Relaxed crystal structures

AcBiO2Te (I4mm), relaxed in r2SCAN+rVV10:
{"group": "I4mm", "cell": {"a": 4.126, "c": 13.013}, "sites": [["Te", "2a", 0, 0, 0], ["Bi", "2a", 0, 0, 0.343], ["Ac", "2a", 0, 0, 0.653], ["O", "4b", 0, 0.5, 0.2584]]}

AcBiO2Te (Cmcm), relaxed in r2SCAN+rVV10:
{"group": "Cmcm", "cell": {"a": 5.836, "b": 13.116, "c": 5.822}, "sites": [["Bi", "4c", 0, 0.0836, 0.25], ["Ac", "4c", 0, 0.394, 0.25], ["Te", "4c", 0, 0.7465, 0.25], ["O", "8e", 0.237, 0, 0]]}

Bi2ThO4Te (P4/mmm), relaxed in r2SCAN+rVV10:
{"group": "P4/mmm", "cell": {"a": 3.973, "c": 9.175}, "sites": [["Th", "1a", 0, 0, 0], ["Bi", "2h", 0.5, 0.5, 0.2859], ["O", "4i", 0, 0.5, 0.151], ["Te", "1b", 0, 0, 0.5]]}

RbBaBiTeO6 (F-43m), relaxed in r2SCAN+rVV10:
{"group": "F-43m", "cell": {"a": 8.478}, "sites": [["Te", "4a", 0, 0, 0], ["Bi", "4b", 0.5, 0.5, 0.5], ["Rb", "4c", 0.25, 0.25, 0.25], ["Ba", "4d", 0.75, 0.75, 0.75], ["O", "24f", 0.2282, 0, 0]]}

CsBaBiTeO6 (F-43m), relaxed in r2SCAN:
{"group": "F-43m", "cell": {"a": 8.581}, "sites": [["Te", "4a", 0, 0, 0], ["Bi", "4b", 0.5, 0.5, 0.5], ["Cs", "4c", 0.25, 0.25, 0.25], ["Ba", "4d", 0.75, 0.75, 0.75], ["O", "24f", 0.2269, 0, 0]]}

TlBaBiTeO6 (F-43m), relaxed in r2SCAN+rVV10:
{"group": "F-43m", "cell": {"a": 8.482}, "sites": [["Te", "4a", 0, 0, 0], ["Bi", "4b", 0.5, 0.5, 0.5], ["Tl", "4c", 0.25, 0.25, 0.25], ["Ba", "4d", 0.75, 0.75, 0.75], ["O", "24f", 0.228, 0, 0]]}

TlRaBiTeO6 (F-43m), relaxed in r2SCAN+rVV10:
{"group": "F-43m", "cell": {"a": 8.526}, "sites": [["Te", "4a", 0, 0, 0], ["Bi", "4b", 0.5, 0.5, 0.5], ["Tl", "4c", 0.25, 0.25, 0.25], ["Ra", "4d", 0.75, 0.75, 0.75], ["O", "24f", 0.2275, 0, 0]]}

TlSrBiTeO6 (F-43m), relaxed in r2SCAN+rVV10:
{"group": "F-43m", "cell": {"a": 8.425}, "sites": [["Te", "4a", 0, 0, 0], ["Bi", "4b", 0.5, 0.5, 0.5], ["Tl", "4c", 0.25, 0.25, 0.25], ["Sr", "4d", 0.75, 0.75, 0.75], ["O", "24f", 0.2286, 0, 0]]}

BaSrBiInO6 (Pc), relaxed in r2SCAN:
{"group": "Pn", "cell": {"a": 5.927, "b": 5.945, "c": 8.365, "beta": 90.02}, "sites": [["Bi", "2a", 0.5, 0.7464, 0], ["In", "2a", -0.0004, 0.2545, -0.0016], ["Sr", "2a", 0.9905, 0.7885, 0.2482], ["Ba", "2a", 0.0026, 0.7372, 0.7492], ["O", "2a", 0.055, 0.2273, 0.2524], ["O", "2a", 0.9188, 0.2612, 0.7461], ["O", "2a", 0.726, 0.0169, 0.0322], ["O", "2a", 0.2934, 0.4646, 0.9576], ["O", "2a", 0.7317, 0.0244, 0.4696], ["O", "2a", 0.2842, 0.4601, 0.5415]]}

LaAc2BiO4Te2 (Cm), relaxed in r2SCAN+rVV10:
{"group": "Cm", "cell": {"a": 5.918, "b": 5.902, "c": 13.15, "beta": 91.19}, "sites": [["Te", "2a", 0, 0, 0], ["La", "2a", 0.5147, 0, 0.1546], ["O", "4b", 0.258, 0.2427, 0.2424], ["Bi", "2a", 0.0547, 0, 0.331], ["Te", "2a", 0.4792, 0, 0.4807], ["Ac", "2a", -0.0173, 0, 0.6385], ["O", "4b", 0.2365, 0.2501, 0.7374], ["Ac", "2a", 0.491, 0, 0.8352]]}

TlBaBiTeO6 (P4/nmm), relaxed in r2SCAN+rVV10:
{"group": "P4/nmm", "origin": 2, "cell": {"a": 5.979, "c": 8.529}, "sites": [["Tl", "2a", 0.75, 0.25, 0], ["Ba", "2b", 0.75, 0.25, 0.5], ["Te", "2c", 0.25, 0.25, 0.262], ["Bi", "2c", 0.25, 0.25, 0.7642], ["O", "2c", 0.25, 0.25, 0.0384], ["O", "2c", 0.25, 0.25, 0.4926], ["O", "8j", 0.4785, 0.4785, 0.2727]]}
